Relaxed structures from a DFT study of these cases:
- tricarbonyl(trimethylenemethane)ruthenium adsorbed on a full inhibitor layer of ethanol (bound by EtOH + OH* → C2H5O* + H2O; 4.1 per nm²) on amorphous TiO2 with 4.1 OH per nm²
- the reaction [C2H5O]* + Ru(tmm)(CO)3 → [C2H5O]Ru(tmm)(CO)2* + CO (Ru(tmm)(CO)3 = tricarbonyl(trimethylenemethane)ruthenium) at a full inhibitor layer of ethanol (bound by EtOH + OH* → C2H5O* + H2O; 4.1 per nm²) on amorphous TiO2 with 4.1 OH per nm²
- the reaction Ru(tmm)(CO)3 → Ru(tmm)(CO)2* + CO (Ru(tmm)(CO)3 = tricarbonyl(trimethylenemethane)ruthenium) at a full inhibitor layer of ethanol (bound by EtOH + OH* → C2H5O* + H2O; 4.1 per nm²) on amorphous TiO2 with 4.1 OH per nm²
- tricarbonyl(trimethylenemethane)ruthenium adsorbed on a full inhibitor layer of ethanol (bound by EtOH + OH* → C2H5O* + H2O; 4.1 per nm²), less one molecule per cell, on amorphous TiO2 with 4.1 OH per nm²
- the reaction O-H* + Ru(tmm)(CO)3 → O-Ru(CO)3(tmm·H)* (Ru(tmm)(CO)3 = tricarbonyl(trimethylenemethane)ruthenium) at a full inhibitor layer of ethanol (bound by EtOH + OH* → C2H5O* + H2O; 4.1 per nm²), less one molecule per cell, on amorphous TiO2 with 4.1 OH per nm²
- the reaction [C2H5O]* + Ru(tmm)(CO)3 → [C2H5O]Ru(tmm)(CO)2* + CO (Ru(tmm)(CO)3 = tricarbonyl(trimethylenemethane)ruthenium) at a full inhibitor layer of ethanol (bound by EtOH + OH* → C2H5O* + H2O; 4.1 per nm²), less one molecule per cell, on amorphous TiO2 with 4.1 OH per nm²
- the reaction Ru(tmm)(CO)3 → Ru(tmm)(CO)2* + CO (Ru(tmm)(CO)3 = tricarbonyl(trimethylenemethane)ruthenium) at a full inhibitor layer of ethanol (bound by EtOH + OH* → C2H5O* + H2O; 4.1 per nm²), less one molecule per cell, on amorphous TiO2 with 4.1 OH per nm²

They can include metastable forms and reference structures, such as a clean host or a free molecule. Learned potentials proposed many of the starting structures, and made any amorphous part.

A slab (C17H32O78RuTi36), relaxed in r2SCAN+rVV10 with the first 47 atoms held:
164
Lattice="13 0 0 -6.5 11.2583 0 0 0 30" pbc="T T F"
O 7.145 3.862 6
O -3.152 5.491 6.403
O 4.19 3.112 6.476
O 3.922 0.177 6.751
Ti 8.773 4.061 6.781
O -2.293 8.465 6.923
O 9.6 2.466 7.042
Ti 5.65 3.967 7.07
Ti -2.344 6.75 7.475
Ti 3.905 1.723 7.724
O 5.365 5.664 7.66
Ti -2.189 10.043 7.885
O -0.652 6.258 7.987
Ti 9.406 1.253 8.396
O 8.118 4.448 8.43
O 4.618 8.38 8.356
O 4.009 11.092 8.418
O 5.609 2.754 8.466
O 7.615 0.843 8.588
O 2.293 1.978 8.579
O -0.467 9.516 8.633
O -3.709 9.711 8.83
Ti 5.281 6.845 9.042
O 4.681 0.531 9.054
O -3.212 6.684 9.059
O 7.301 7.459 9.077
O 1.489 4.777 9.332
O 6.505 10.214 9.357
Ti 4.756 9.804 9.48
Ti 6.247 1.338 9.596
Ti 8.244 5.801 9.605
Ti 0.101 5.889 9.558
Ti -5.105 9.102 9.731
O 9.809 2.031 9.945
O 3.756 6.204 9.909
Ti 1.299 1.832 10.098
Ti 0.307 9.35 10.187
O 2.165 9.78 10.227
O -0.526 1.768 10.281
O 6.402 5.481 10.282
O 0.693 7.411 10.531
Ti 2.87 4.807 10.566
O -1.097 5.112 10.661
O 4.293 3.589 10.766
O 5.373 8.192 10.752
O -0.17 11.157 10.923
O 1.778 0.325 10.963
O 6.783 2.592 11.079
Ti 10.992 1.41 11.191
O 8.915 5.035 11.15
O 1.793 3.08 11.332
O -1.379 8.963 11.323
O 4.402 10.723 11.254
O -4.438 8.718 11.44
Ti 5.792 4.277 11.456
Ti -2.439 4.929 11.831
Ti 2.694 10.062 11.943
O 1.993 5.447 12.132
O 8.821 0.695 12.167
O 10.689 3.047 12.164
Ti -2.88 8.572 12.297
O 4.675 5.646 12.369
Ti 1.453 7.265 12.363
Ti 5.043 7.566 12.375
O 3.146 8.175 12.407
O 0.945 9.374 12.392
O -2.47 6.753 12.522
Ti 7.496 1.792 12.623
Ti 2.215 0.149 12.73
Ti -0.722 10.364 12.675
O -2.688 10.53 12.793
O 11.995 1.219 13.045
O 6.798 6.994 13.016
Ti 1.888 3.507 13.201
O 6.276 0.732 13.434
O 6.279 3.971 13.351
O 5.539 9.039 13.45
O 2.307 1.729 13.524
O -5.491 10.389 13.64
O 0.416 7.005 13.722
O -2.15 4.76 13.799
Ti -1.429 2.977 13.871
O 0.3 3.564 14.014
Ti 7.342 8.373 13.979
Ti 5.54 10.879 13.95
O 8.316 2.617 14.098
O -3.726 8.178 14.068
O 3.627 10.609 14.073
Ti 4.757 5.062 14.195
O -0.973 9.249 14.159
O 3.253 4.104 14.292
Ti -2.909 6.418 14.382
O 4.34 6.801 14.684
H 7.197 0.32 14.807
O 8.582 5.614 14.93
Ti 7.428 4.198 15.008
O 1.683 8.9 15.177
O 10.734 2.383 15.345
Ti -0.011 8.188 15.261
O 7.883 0.322 15.505
O 12.486 0.02 15.616
C 5.157 1.923 15.633
Ti 2.85 10.138 15.642
O 5.925 4.902 15.674
O -1.661 6.805 15.727
O 6.771 8.084 15.684
O 4.271 1.256 15.829
Ti 9.003 1.901 15.767
H 1.47 1.837 15.923
H -5.14 10.634 16.118
Ti 5.074 7.617 16.16
H -2.77 9.959 16.198
O 1.242 6.508 16.423
O 8.145 3.263 16.506
O 4.129 9.103 16.496
C -5.944 11.248 16.538
H -2.239 4.262 16.709
C 1.058 1.389 16.827
H -0.526 4.681 16.845
O -0.426 8.935 16.855
O 9.654 0.43 16.961
C -1.86 6.351 17.089
C 2.195 6.43 17.091
H 0.255 2.03 17.197
H 3.064 3.515 17.249
C -1.523 4.888 17.237
C -2.66 9.771 17.267
H -2.905 6.538 17.361
H 6.7 10.748 17.445
H 7.361 6.421 17.519
H -3.118 8.807 17.493
H -0.787 10.81 17.545
H 1.846 1.35 17.583
H 11.386 1.256 17.691
H -1.228 6.979 17.717
C -1.191 9.795 17.654
O 5.364 6.777 17.801
H -3.202 10.544 17.816
H 4.794 3.694 17.851
C 10.59 0.585 18.025
C 3.741 3.909 17.997
H 4.529 10.863 18.226
H -1.548 4.616 18.296
C 6.606 6.269 18.296
H 6.506 5.19 18.443
Ru 3.383 6.077 18.474
H 1.192 4.356 18.633
H -1.063 9.506 18.706
H 9.447 2.11 19.041
C 9.892 1.134 19.251
C 3.255 4.184 19.306
C 1.921 4.734 19.341
C 2.979 7.68 19.399
H 7.133 8.051 19.378
H 9.103 0.456 19.579
C 6.987 6.986 19.57
H 7.92 6.575 19.965
O 2.668 8.623 19.979
H 10.607 1.252 20.068
H 5.209 4.621 20.136
C 4.149 4.842 20.201
H 1.521 5.056 20.295
H 6.21 6.873 20.327
H 3.783 5.151 21.172

A slab (C16H32O77RuTi36), relaxed in r2SCAN+rVV10 with the first 47 atoms held:
162
Lattice="13 0 0 -6.5 11.2583 0 0 0 30" pbc="T T F"
O 7.145 3.862 6
O -3.152 5.491 6.403
O 4.19 3.112 6.476
O 3.922 0.177 6.751
Ti 8.773 4.061 6.781
O -2.293 8.465 6.923
O 9.6 2.466 7.042
Ti 5.65 3.967 7.07
Ti -2.344 6.75 7.475
Ti 3.905 1.723 7.724
O 5.365 5.664 7.66
Ti -2.189 10.043 7.885
O -0.652 6.258 7.987
Ti 9.406 1.253 8.396
O 8.118 4.448 8.43
O 4.618 8.38 8.356
O 4.009 11.092 8.418
O 5.609 2.754 8.466
O 7.615 0.843 8.588
O 2.293 1.978 8.579
O -0.467 9.516 8.633
O -3.709 9.711 8.83
Ti 5.281 6.845 9.042
O 4.681 0.531 9.054
O -3.212 6.684 9.059
O 7.301 7.459 9.077
O 1.489 4.777 9.332
O 6.505 10.214 9.357
Ti 4.756 9.804 9.48
Ti 6.247 1.338 9.596
Ti 8.244 5.801 9.605
Ti 0.101 5.889 9.558
Ti -5.105 9.102 9.731
O 9.809 2.031 9.945
O 3.756 6.204 9.909
Ti 1.299 1.832 10.098
Ti 0.307 9.35 10.187
O 2.165 9.78 10.227
O -0.526 1.768 10.281
O 6.402 5.481 10.282
O 0.693 7.411 10.531
Ti 2.87 4.807 10.566
O -1.097 5.112 10.661
O 4.293 3.589 10.766
O 5.373 8.192 10.752
O -0.17 11.157 10.923
O 1.778 0.325 10.963
O 6.786 2.584 11.071
Ti 10.992 1.416 11.194
O 8.915 5.037 11.153
O 1.795 3.078 11.332
O -1.385 8.971 11.302
O 4.402 10.727 11.26
Ti 5.798 4.269 11.447
O -4.417 8.727 11.435
Ti -2.44 4.937 11.834
Ti 2.689 10.068 11.947
O 1.993 5.446 12.129
O 8.802 0.7 12.168
O 10.695 3.055 12.163
Ti -2.862 8.588 12.306
O 4.686 5.627 12.38
Ti 1.456 7.263 12.363
Ti 5.039 7.55 12.368
O 3.145 8.169 12.412
O 0.942 9.382 12.393
O -2.469 6.761 12.529
Ti 7.484 1.803 12.634
Ti 2.198 0.14 12.73
Ti -0.723 10.383 12.661
O -2.689 10.557 12.774
O 6.801 6.99 13.006
O 11.973 1.22 13.061
Ti 1.872 3.496 13.197
O 6.311 3.937 13.326
O 6.27 0.739 13.457
O 2.264 1.716 13.534
O 5.512 9.011 13.47
O -5.516 10.37 13.624
O 0.439 7.006 13.735
O -2.184 4.762 13.809
Ti -1.439 2.984 13.882
Ti 5.519 10.861 13.94
O 0.282 3.58 14.01
Ti 7.326 8.361 13.989
O 8.352 2.615 14.1
O -3.746 8.184 14.072
O -1.034 9.194 14.077
O 3.605 10.596 14.063
Ti 4.76 5.009 14.2
O 3.245 4.077 14.276
Ti -2.926 6.431 14.38
O 4.353 6.738 14.718
H 7.192 0.35 14.819
O 8.554 5.65 14.947
Ti 7.465 4.187 14.984
Ti -0.072 8.201 15.245
O 1.628 8.929 15.19
O 10.758 2.404 15.384
O 7.886 0.344 15.51
Ti 2.824 10.137 15.639
O 5.96 11.23 15.613
O 5.908 4.733 15.668
O -1.68 6.84 15.725
O 6.749 8.065 15.698
Ti 9.027 1.902 15.78
H 5.02 0.171 15.9
H 1.551 1.695 15.907
H -5.197 10.517 16.143
Ti 5.048 7.614 16.166
O 8.153 3.26 16.502
O 1.132 6.556 16.476
O 4.081 9.086 16.507
C -5.977 11.174 16.543
H -2.782 10.454 16.587
C 1.082 1.298 16.808
H 10.412 4.47 16.834
O -0.513 9.055 16.773
C -1.888 11.034 16.831
O 9.654 0.422 16.97
H -0.841 4.696 17.022
H 0.295 1.987 17.122
H 2.964 3.476 17.056
C 2.106 6.419 17.103
C -1.968 6.521 17.11
H -2.983 6.869 17.334
C -1.821 5.039 17.359
H 4.325 0.618 17.465
H 7.314 6.379 17.526
C -0.871 10.165 17.547
H 6.639 10.708 17.456
H 1.834 1.246 17.598
H 4.701 3.605 17.647
H 11.391 1.235 17.705
H -1.274 7.107 17.712
C 3.652 3.816 17.82
O 5.302 6.69 17.762
H 0.035 10.745 17.769
C 10.591 0.565 18.035
H 4.523 10.839 18.23
C 6.539 6.179 18.272
H -1.918 4.835 18.428
H 6.45 5.094 18.362
Ru 3.319 5.962 18.434
H 1.116 4.258 18.514
H -1.277 9.808 18.504
H 9.446 2.084 19.057
C 3.184 4.021 19.148
C 1.858 4.583 19.235
C 9.896 1.11 19.264
C 2.951 7.504 19.466
H 7.009 7.913 19.455
H 9.111 0.429 19.596
C 6.87 6.839 19.59
H 5.152 4.39 19.981
H 7.794 6.42 19.995
H 10.614 1.231 20.078
C 4.096 4.618 20.069
O 2.667 8.413 20.111
H 1.472 4.848 20.212
H 6.069 6.681 20.314
H 3.742 4.871 21.061
